Relaxed surfaces of Ti5C4N (R-3m)

Miller indices refer to the conventional cell with roughly a = 3.1 Å, c = 37.4 Å. A slab's termination, or an adsorbate's site, needn't be the most stable one. Unless it was free, the lattice is the bulk crystal's, which may come from another functional.

A (1 0 -1 10) slab (20 C, 5 N and 25 Ti atoms), relaxed in r2SCAN:
50
Lattice="3.0492 0 0 0 15.2246 0 0 0 23.3662" pbc="T T F"
C 0 0.011 7.311
C 0 3.091 7.329
C 0 12.164 7.326
Ti 1.525 1.542 7.431
N 0 6.114 7.431
C 0 9.096 7.393
Ti 1.525 13.71 7.429
Ti 1.525 4.583 7.482
Ti 1.525 7.621 7.546
Ti 1.525 10.659 7.462
Ti 0 0.008 9.532
C 1.525 1.538 9.499
C 1.525 4.597 9.512
N 1.525 7.617 9.521
C 1.525 10.641 9.531
Ti 0 12.204 9.54
C 1.525 13.707 9.499
Ti 0 3.032 9.555
Ti 0 6.06 9.586
Ti 0 9.181 9.577
C 0 0.003 11.676
Ti 1.525 1.527 11.683
C 0 3.051 11.69
Ti 1.525 4.556 11.701
C 0 6.115 11.688
Ti 1.525 7.593 11.69
N 0 9.139 11.683
Ti 1.525 10.685 11.676
C 0 12.163 11.678
Ti 1.525 13.722 11.665
Ti 0 0.021 13.811
Ti 0 3.046 13.834
Ti 0 6.074 13.826
C 1.525 7.637 13.835
Ti 0 9.097 13.789
N 1.525 10.661 13.845
Ti 0 12.218 13.78
C 1.525 1.515 13.867
C 1.525 4.571 13.867
C 1.525 13.681 13.854
Ti 1.525 10.657 15.82
Ti 1.525 1.512 15.935
Ti 1.525 4.569 15.937
Ti 1.525 7.619 15.905
N 0 12.164 15.935
Ti 1.525 13.695 15.885
C 0 6.114 16.04
C 0 9.182 15.973
C 0 15.187 16.037
C 0 3.043 16.055
